Relaxed structures from a DFT study of the reaction SiHCl3(g) + H* → SiHCl2* + HCl(g) (exchange with a surface group; the two bonds swap partners) at a surface Ge atom next to Ge on H-covered Si(001)-2×1

They can include metastable forms and reference structures, such as a clean host or a free molecule. Learned potentials proposed many of the starting structures, and made any amorphous part.

A slab (Cl3Ge2H49Si111), relaxed in r2SCAN+rVV10 with the first 64 atoms held:
165
Lattice="15.3748 0 0 0 15.3748 0 0 0 27.5" pbc="T T F"
H 1.922 0.789 6
H 5.766 0.789 6
H 9.609 0.789 6
H 13.453 0.789 6
H 1.922 3.055 6
H 5.766 3.055 6
H 9.609 3.055 6
H 13.453 3.055 6
H 1.922 4.633 6
H 5.766 4.633 6
H 9.609 4.633 6
H 13.453 4.633 6
H 1.922 6.899 6
H 5.766 6.899 6
H 9.609 6.899 6
H 13.453 6.899 6
H 1.922 8.476 6
H 5.766 8.476 6
H 9.609 8.476 6
H 13.453 8.476 6
H 1.922 10.742 6
H 5.766 10.742 6
H 9.609 10.742 6
H 13.453 10.742 6
H 1.922 12.32 6
H 5.766 12.32 6
H 9.609 12.32 6
H 13.453 12.32 6
H 1.922 14.586 6
H 5.766 14.586 6
H 9.609 14.586 6
H 13.453 14.586 6
Si 1.922 1.922 6.968
Si 5.766 1.922 6.968
Si 9.609 1.922 6.968
Si 13.453 1.922 6.968
Si 1.922 5.766 6.968
Si 5.766 5.766 6.968
Si 9.609 5.766 6.968
Si 13.453 5.766 6.968
Si 1.922 9.609 6.968
Si 5.766 9.609 6.968
Si 9.609 9.609 6.968
Si 13.453 9.609 6.968
Si 1.922 13.453 6.968
Si 5.766 13.453 6.968
Si 9.609 13.453 6.968
Si 13.453 13.453 6.968
Si 0 1.922 8.327
Si 3.844 1.922 8.327
Si 7.687 1.922 8.327
Si 11.531 1.922 8.327
Si 0 5.766 8.327
Si 3.844 5.766 8.327
Si 7.687 5.766 8.327
Si 11.531 5.766 8.327
Si 0 9.609 8.327
Si 3.844 9.609 8.327
Si 7.687 9.609 8.327
Si 11.531 9.609 8.327
Si 0 13.453 8.327
Si 3.844 13.453 8.327
Si 7.687 13.453 8.327
Si 11.531 13.453 8.327
Si 3.877 0 9.684
Si 7.653 0 9.683
Si 11.564 -0.001 9.682
Si 15.343 -0.001 9.682
Si 3.876 3.843 9.683
Si 7.655 3.844 9.685
Si 11.563 3.844 9.684
Si 15.343 3.843 9.683
Si 3.879 7.687 9.686
Si 7.656 7.687 9.687
Si 11.561 7.688 9.686
Si 15.342 7.688 9.684
Si 3.876 11.532 9.683
Si 7.655 11.531 9.684
Si 11.564 11.531 9.684
Si 15.343 11.532 9.683
Si 1.922 -0.001 10.957
Si 9.609 -0.001 10.954
Si 1.922 3.844 10.959
Si 9.609 3.845 10.961
Si 1.922 7.688 10.958
Si 9.609 7.688 10.966
Si 1.922 11.532 10.958
Si 9.609 11.531 10.96
Si 5.765 0.001 11.126
Si 5.764 3.841 11.125
Si 13.454 3.842 11.122
Si 5.768 7.686 11.131
Si 13.451 7.69 11.125
Si 5.764 11.534 11.123
Si 13.454 11.533 11.124
Si 13.454 15.372 11.12
Si 1.922 1.92 12.273
Si 9.61 1.918 12.27
Si 1.922 5.767 12.275
Si 9.609 5.765 12.283
Si 1.921 9.61 12.273
Si 9.61 9.612 12.281
Si 1.922 13.453 12.275
Si 9.609 13.455 12.273
Si 5.765 1.922 12.529
Si 13.454 1.916 12.519
Si 5.763 5.758 12.531
Si 13.455 5.766 12.52
Si 5.763 9.614 12.526
Si 13.455 9.614 12.527
Si 5.765 13.454 12.528
Si 13.454 13.454 12.526
Si 0.105 1.917 13.761
Si 3.733 1.919 13.769
Si 7.798 1.913 13.765
Si 11.427 1.911 13.758
Si 7.792 5.741 13.773
Si 11.432 5.745 13.762
Si 0.106 5.769 13.763
Si 3.732 5.765 13.773
Si 0.11 9.61 13.768
Si 3.733 9.611 13.766
Si 7.791 9.635 13.765
Si 11.427 9.634 13.768
Si 0.109 13.453 13.768
Si 3.734 13.454 13.769
Si 7.797 13.46 13.766
Si 11.422 13.459 13.765
Si 0.716 0 14.988
Si 3.125 0 14.991
Si 8.407 0 14.99
Si 10.815 0 14.987
Si 0.698 3.843 14.976
Si 3.1 3.84 14.975
Si 8.431 3.825 14.978
Si 10.834 3.828 14.979
Si 0.718 7.687 14.988
Si 3.127 7.691 14.989
Ge 8.363 7.691 15.033
Ge 10.854 7.687 15.033
Si 0.718 11.532 14.988
Si 3.126 11.531 14.988
Si 8.405 11.546 14.991
Si 10.814 11.546 14.991
H 0.177 0.002 16.38
H 3.66 0.002 16.385
H 7.869 0.002 16.383
H 11.355 0.003 16.379
H 0.17 3.842 16.373
H 3.593 3.828 16.382
H 7.936 3.81 16.384
H 11.364 3.828 16.375
H 0.181 7.686 16.382
H 3.667 7.698 16.381
H 0.181 11.531 16.381
H 3.662 11.53 16.381
H 7.866 11.544 16.383
H 11.352 11.546 16.383
H 7.8 7.701 16.462
H 11.414 7.686 16.463
H 5.778 5.311 16.604
Si 5.772 4.935 18.023
Cl 5.752 2.911 18.22
Cl 4.12 5.711 18.915
Cl 7.435 5.676 18.923

A slab (Cl3Ge2H49Si111), relaxed in r2SCAN+rVV10 with the first 64 atoms held:
165
Lattice="15.3748 0 0 0 15.3748 0 0 0 27.5" pbc="T T F"
H 1.922 0.789 6
H 5.766 0.789 6
H 9.609 0.789 6
H 13.453 0.789 6
H 1.922 3.055 6
H 5.766 3.055 6
H 9.609 3.055 6
H 13.453 3.055 6
H 1.922 4.633 6
H 5.766 4.633 6
H 9.609 4.633 6
H 13.453 4.633 6
H 1.922 6.899 6
H 5.766 6.899 6
H 9.609 6.899 6
H 13.453 6.899 6
H 1.922 8.476 6
H 5.766 8.476 6
H 9.609 8.476 6
H 13.453 8.476 6
H 1.922 10.742 6
H 5.766 10.742 6
H 9.609 10.742 6
H 13.453 10.742 6
H 1.922 12.32 6
H 5.766 12.32 6
H 9.609 12.32 6
H 13.453 12.32 6
H 1.922 14.586 6
H 5.766 14.586 6
H 9.609 14.586 6
H 13.453 14.586 6
Si 1.922 1.922 6.968
Si 5.766 1.922 6.968
Si 9.609 1.922 6.968
Si 13.453 1.922 6.968
Si 1.922 5.766 6.968
Si 5.766 5.766 6.968
Si 9.609 5.766 6.968
Si 13.453 5.766 6.968
Si 1.922 9.609 6.968
Si 5.766 9.609 6.968
Si 9.609 9.609 6.968
Si 13.453 9.609 6.968
Si 1.922 13.453 6.968
Si 5.766 13.453 6.968
Si 9.609 13.453 6.968
Si 13.453 13.453 6.968
Si 0 1.922 8.327
Si 3.844 1.922 8.327
Si 7.687 1.922 8.327
Si 11.531 1.922 8.327
Si 0 5.766 8.327
Si 3.844 5.766 8.327
Si 7.687 5.766 8.327
Si 11.531 5.766 8.327
Si 0 9.609 8.327
Si 3.844 9.609 8.327
Si 7.687 9.609 8.327
Si 11.531 9.609 8.327
Si 0 13.453 8.327
Si 3.844 13.453 8.327
Si 7.687 13.453 8.327
Si 11.531 13.453 8.327
Si 3.875 0 9.683
Si 7.654 0 9.683
Si 11.566 0.001 9.682
Si 15.343 0 9.683
Si 3.875 3.843 9.682
Si 7.655 3.843 9.684
Si 11.565 3.843 9.683
Si 15.344 3.843 9.683
Si 3.877 7.688 9.686
Si 7.656 7.688 9.687
Si 11.561 7.688 9.688
Si 15.34 7.688 9.686
Si 3.876 11.531 9.683
Si 7.655 11.531 9.685
Si 11.563 11.53 9.685
Si 15.343 11.531 9.683
Si 1.922 0 10.958
Si 9.611 0.002 10.952
Si 1.922 3.844 10.959
Si 9.611 3.842 10.956
Si 1.922 7.688 10.959
Si 9.608 7.69 10.969
Si 1.922 11.531 10.959
Si 9.608 11.528 10.962
Si 5.764 0.001 11.123
Si 13.455 0 11.125
Si 5.763 3.84 11.121
Si 13.456 3.841 11.123
Si 5.768 7.688 11.129
Si 13.45 7.688 11.13
Si 5.764 11.532 11.124
Si 13.454 11.532 11.124
Si 1.922 1.922 12.274
Si 9.61 1.92 12.272
Si 1.923 5.766 12.275
Si 9.613 5.76 12.275
Si 1.921 9.609 12.275
Si 9.605 9.612 12.291
Si 1.922 13.453 12.274
Si 9.612 13.457 12.266
Si 5.764 1.921 12.526
Si 13.455 1.921 12.527
Si 5.761 5.759 12.522
Si 13.457 5.76 12.525
Si 5.763 9.614 12.53
Si 13.454 9.614 12.529
Si 5.762 13.455 12.522
Si 13.455 13.454 12.526
Si 0.11 1.921 13.768
Si 3.734 1.922 13.768
Si 7.796 1.915 13.764
Si 11.422 1.916 13.764
Si 7.792 5.732 13.753
Si 11.429 5.737 13.763
Si 0.111 5.765 13.768
Si 3.734 5.765 13.769
Si 0.11 9.61 13.769
Si 3.733 9.61 13.769
Si 7.786 9.634 13.782
Si 11.426 9.634 13.774
Si 0.11 13.453 13.768
Si 3.734 13.453 13.768
Si 7.797 13.466 13.751
Si 11.423 13.462 13.761
Si 0.718 0 14.988
Si 3.127 0 14.988
Si 8.405 -0.001 14.985
Si 10.813 0 14.986
Si 0.718 3.843 14.989
Si 3.126 3.843 14.989
Si 8.405 3.828 14.989
Si 10.813 3.828 14.99
Si 0.718 7.687 14.988
Si 3.127 7.687 14.989
Ge 8.364 7.67 15.023
Ge 10.855 7.68 15.031
Si 0.718 11.532 14.989
Si 3.126 11.533 14.989
Si 8.403 11.562 14.985
Si 10.813 11.553 14.991
H 0.183 0 16.381
H 3.663 -0.001 16.381
H 11.35 -0.001 16.379
H 0.182 3.843 16.382
H 3.663 3.843 16.382
H 7.864 3.836 16.38
H 11.352 3.83 16.383
H 0.182 7.686 16.382
H 3.664 7.687 16.382
H 0.182 11.532 16.382
H 3.663 11.533 16.383
H 7.857 11.603 16.373
H 11.348 11.559 16.386
H 7.865 15.367 16.376
H 7.799 7.628 16.451
H 11.408 7.676 16.464
H 9.452 9.64 17.174
Si 9.012 9.648 18.574
Cl 6.984 9.662 18.672
Cl 9.718 7.981 19.493
Cl 9.743 11.308 19.484

A slab (Cl3Ge2H49Si111), relaxed in r2SCAN+rVV10 with the first 64 atoms held:
165
Lattice="15.3748 0 0 0 15.3748 0 0 0 27.5" pbc="T T F"
H 1.922 0.789 6
H 5.766 0.789 6
H 9.609 0.789 6
H 13.453 0.789 6
H 1.922 3.055 6
H 5.766 3.055 6
H 9.609 3.055 6
H 13.453 3.055 6
H 1.922 4.633 6
H 5.766 4.633 6
H 9.609 4.633 6
H 13.453 4.633 6
H 1.922 6.899 6
H 5.766 6.899 6
H 9.609 6.899 6
H 13.453 6.899 6
H 1.922 8.476 6
H 5.766 8.476 6
H 9.609 8.476 6
H 13.453 8.476 6
H 1.922 10.742 6
H 5.766 10.742 6
H 9.609 10.742 6
H 13.453 10.742 6
H 1.922 12.32 6
H 5.766 12.32 6
H 9.609 12.32 6
H 13.453 12.32 6
H 1.922 14.586 6
H 5.766 14.586 6
H 9.609 14.586 6
H 13.453 14.586 6
Si 1.922 1.922 6.968
Si 5.766 1.922 6.968
Si 9.609 1.922 6.968
Si 13.453 1.922 6.968
Si 1.922 5.766 6.968
Si 5.766 5.766 6.968
Si 9.609 5.766 6.968
Si 13.453 5.766 6.968
Si 1.922 9.609 6.968
Si 5.766 9.609 6.968
Si 9.609 9.609 6.968
Si 13.453 9.609 6.968
Si 1.922 13.453 6.968
Si 5.766 13.453 6.968
Si 9.609 13.453 6.968
Si 13.453 13.453 6.968
Si 0 1.922 8.327
Si 3.844 1.922 8.327
Si 7.687 1.922 8.327
Si 11.531 1.922 8.327
Si 0 5.766 8.327
Si 3.844 5.766 8.327
Si 7.687 5.766 8.327
Si 11.531 5.766 8.327
Si 0 9.609 8.327
Si 3.844 9.609 8.327
Si 7.687 9.609 8.327
Si 11.531 9.609 8.327
Si 0 13.453 8.327
Si 3.844 13.453 8.327
Si 7.687 13.453 8.327
Si 11.531 13.453 8.327
Si 3.876 0 9.683
Si 7.654 0 9.682
Si 11.567 -0.001 9.681
Si 15.343 0 9.683
Si 3.876 3.844 9.684
Si 7.654 3.844 9.685
Si 11.562 3.845 9.685
Si 15.343 3.843 9.683
Si 3.878 7.687 9.686
Si 7.656 7.687 9.687
Si 11.56 7.686 9.688
Si 15.341 7.687 9.686
Si 3.875 11.532 9.682
Si 7.655 11.531 9.684
Si 11.565 11.532 9.682
Si 15.343 11.532 9.682
Si 1.922 0 10.958
Si 1.922 3.845 10.96
Si 9.608 3.847 10.962
Si 1.922 7.686 10.96
Si 9.607 7.684 10.969
Si 1.922 11.532 10.958
Si 9.612 11.532 10.956
Si 9.611 15.372 10.951
Si 5.764 -0.001 11.123
Si 13.455 -0.001 11.123
Si 5.764 3.844 11.125
Si 13.454 3.841 11.123
Si 5.767 7.685 11.131
Si 13.45 7.687 11.128
Si 5.763 11.534 11.121
Si 13.455 11.534 11.122
Si 1.922 1.922 12.274
Si 9.614 1.917 12.264
Si 1.923 5.765 12.278
Si 9.601 5.763 12.293
Si 1.922 9.61 12.273
Si 9.614 9.614 12.275
Si 1.922 13.453 12.274
Si 9.61 13.454 12.271
Si 5.763 1.92 12.523
Si 13.455 1.92 12.524
Si 5.761 5.761 12.535
Si 13.453 5.761 12.525
Si 5.76 9.615 12.522
Si 13.456 9.615 12.524
Si 5.764 13.454 12.526
Si 13.454 13.454 12.526
Si 7.799 1.909 13.749
Si 0.109 1.921 13.766
Si 3.734 1.922 13.768
Si 11.424 1.912 13.761
Si 7.783 5.739 13.789
Si 11.427 5.741 13.769
Si 0.107 5.765 13.767
Si 3.733 5.765 13.778
Si 0.109 9.612 13.766
Si 3.733 9.611 13.767
Si 7.792 9.643 13.751
Si 11.43 9.637 13.765
Si 0.11 13.453 13.768
Si 3.734 13.453 13.768
Si 7.797 13.46 13.763
Si 11.422 13.459 13.764
Si 0.718 0 14.987
Si 3.126 0 14.988
Si 8.406 0.001 14.983
Si 10.813 0 14.986
Si 0.714 3.843 14.987
Si 3.121 3.84 14.991
Si 8.409 3.81 14.983
Si 10.817 3.825 14.987
Si 0.712 7.688 14.985
Si 3.12 7.691 14.99
Ge 8.369 7.706 15.02
Ge 10.857 7.69 15.03
Si 0.718 11.532 14.988
Si 3.126 11.532 14.988
Si 8.405 11.546 14.987
Si 10.813 11.547 14.99
H 0.182 0 16.381
H 3.662 0.001 16.381
H 7.864 0.008 16.374
H 11.35 0.001 16.378
H 7.876 3.747 16.375
H 0.177 3.841 16.38
H 3.647 3.83 16.387
H 11.352 3.825 16.382
H 0.176 7.689 16.378
H 3.642 7.704 16.387
H 7.816 7.773 16.45
H 0.181 11.531 16.381
H 3.662 11.531 16.381
H 7.863 11.539 16.378
H 11.351 11.545 16.383
H 11.399 7.687 16.468
Cl 5.848 5.714 17.685
H 8.739 5.716 17.792
Si 7.602 5.829 18.71
Cl 7.701 7.609 19.681
Cl 7.679 4.311 20.058

A slab (Cl2Ge2H48Si111), relaxed in r2SCAN+rVV10 with the first 64 atoms held:
163
Lattice="15.3748 0 0 0 15.3748 0 0 0 27.5" pbc="T T F"
H 1.922 0.789 6
H 5.766 0.789 6
H 9.609 0.789 6
H 13.453 0.789 6
H 1.922 3.055 6
H 5.766 3.055 6
H 9.609 3.055 6
H 13.453 3.055 6
H 1.922 4.633 6
H 5.766 4.633 6
H 9.609 4.633 6
H 13.453 4.633 6
H 1.922 6.899 6
H 5.766 6.899 6
H 9.609 6.899 6
H 13.453 6.899 6
H 1.922 8.476 6
H 5.766 8.476 6
H 9.609 8.476 6
H 13.453 8.476 6
H 1.922 10.742 6
H 5.766 10.742 6
H 9.609 10.742 6
H 13.453 10.742 6
H 1.922 12.32 6
H 5.766 12.32 6
H 9.609 12.32 6
H 13.453 12.32 6
H 1.922 14.586 6
H 5.766 14.586 6
H 9.609 14.586 6
H 13.453 14.586 6
Si 1.922 1.922 6.968
Si 5.766 1.922 6.968
Si 9.609 1.922 6.968
Si 13.453 1.922 6.968
Si 1.922 5.766 6.968
Si 5.766 5.766 6.968
Si 9.609 5.766 6.968
Si 13.453 5.766 6.968
Si 1.922 9.609 6.968
Si 5.766 9.609 6.968
Si 9.609 9.609 6.968
Si 13.453 9.609 6.968
Si 1.922 13.453 6.968
Si 5.766 13.453 6.968
Si 9.609 13.453 6.968
Si 13.453 13.453 6.968
Si 0 1.922 8.327
Si 3.844 1.922 8.327
Si 7.687 1.922 8.327
Si 11.531 1.922 8.327
Si 0 5.766 8.327
Si 3.844 5.766 8.327
Si 7.687 5.766 8.327
Si 11.531 5.766 8.327
Si 0 9.609 8.327
Si 3.844 9.609 8.327
Si 7.687 9.609 8.327
Si 11.531 9.609 8.327
Si 0 13.453 8.327
Si 3.844 13.453 8.327
Si 7.687 13.453 8.327
Si 11.531 13.453 8.327
Si 3.876 0 9.684
Si 7.654 0 9.684
Si 11.565 -0.001 9.682
Si 15.343 0 9.684
Si 3.877 3.844 9.684
Si 7.654 3.844 9.685
Si 11.566 3.842 9.681
Si 15.347 3.843 9.683
Si 3.878 7.687 9.687
Si 7.655 7.687 9.688
Si 11.561 7.688 9.686
Si 15.342 7.687 9.685
Si 3.876 11.531 9.683
Si 7.652 11.531 9.684
Si 11.56 11.531 9.683
Si 15.342 11.533 9.68
Si 1.922 0.003 10.959
Si 1.925 3.847 10.961
Si 9.612 3.839 10.955
Si 1.922 7.687 10.96
Si 9.608 7.684 10.968
Si 1.92 11.535 10.955
Si 9.605 11.528 10.96
Si 9.61 15.372 10.954
Si 5.764 0.001 11.126
Si 13.454 0.001 11.124
Si 5.764 3.845 11.129
Si 13.456 3.838 11.118
Si 5.767 7.685 11.133
Si 13.45 7.687 11.126
Si 5.764 11.532 11.127
Si 13.453 11.538 11.116
Si 1.924 1.924 12.275
Si 9.613 1.917 12.27
Si 1.929 5.767 12.281
Si 9.616 5.755 12.277
Si 1.916 9.614 12.269
Si 9.603 9.609 12.284
Si 1.921 13.455 12.274
Si 9.608 13.452 12.272
Si 5.765 1.922 12.528
Si 13.455 1.921 12.525
Si 5.761 5.764 12.539
Si 13.458 5.756 12.517
Si 5.756 9.61 12.532
Si 13.453 9.62 12.513
Si 5.763 13.454 12.528
Si 13.453 13.455 12.524
Si 0.11 1.924 13.767
Si 3.735 1.926 13.771
Si 7.8 1.915 13.76
Si 11.425 1.917 13.764
Si 7.802 5.728 13.762
Si 11.435 5.729 13.76
Si 0.107 5.762 13.762
Si 3.734 5.774 13.791
Si 0.101 9.618 13.758
Si 3.723 9.613 13.768
Si 7.785 9.636 13.778
Si 11.43 9.643 13.754
Si 0.108 13.456 13.766
Si 3.732 13.456 13.769
Si 7.796 13.459 13.766
Si 11.422 13.46 13.763
Si 0.717 0.002 14.987
Si 3.125 0.003 14.989
Si 8.407 0.001 14.986
Si 10.815 0.001 14.986
Si 0.715 3.845 14.989
Si 3.124 3.845 14.998
Si 8.411 3.819 14.996
Si 10.817 3.826 14.997
Si 0.692 7.693 14.973
Si 3.093 7.702 14.991
Ge 8.394 7.679 15.02
Ge 10.888 7.689 15.012
Si 0.712 11.534 14.985
Si 3.12 11.535 14.988
Si 8.408 11.55 14.996
Si 10.817 11.547 14.99
H 0.18 0.001 16.38
H 3.659 0 16.383
H 7.869 0.003 16.378
H 11.353 -0.001 16.378
H 0.174 3.845 16.381
H 3.654 3.836 16.393
H 7.868 3.799 16.384
H 11.361 3.826 16.386
H 0.154 7.694 16.366
H 3.577 7.741 16.398
H 11.437 7.699 16.444
H 0.174 11.531 16.378
H 3.656 11.531 16.382
H 11.358 11.541 16.381
H 7.872 11.552 16.39
Cl 5.921 6.221 17.205
Si 7.629 7.37 17.24
H 7.319 8.582 18.029
Cl 9.066 6.322 18.276
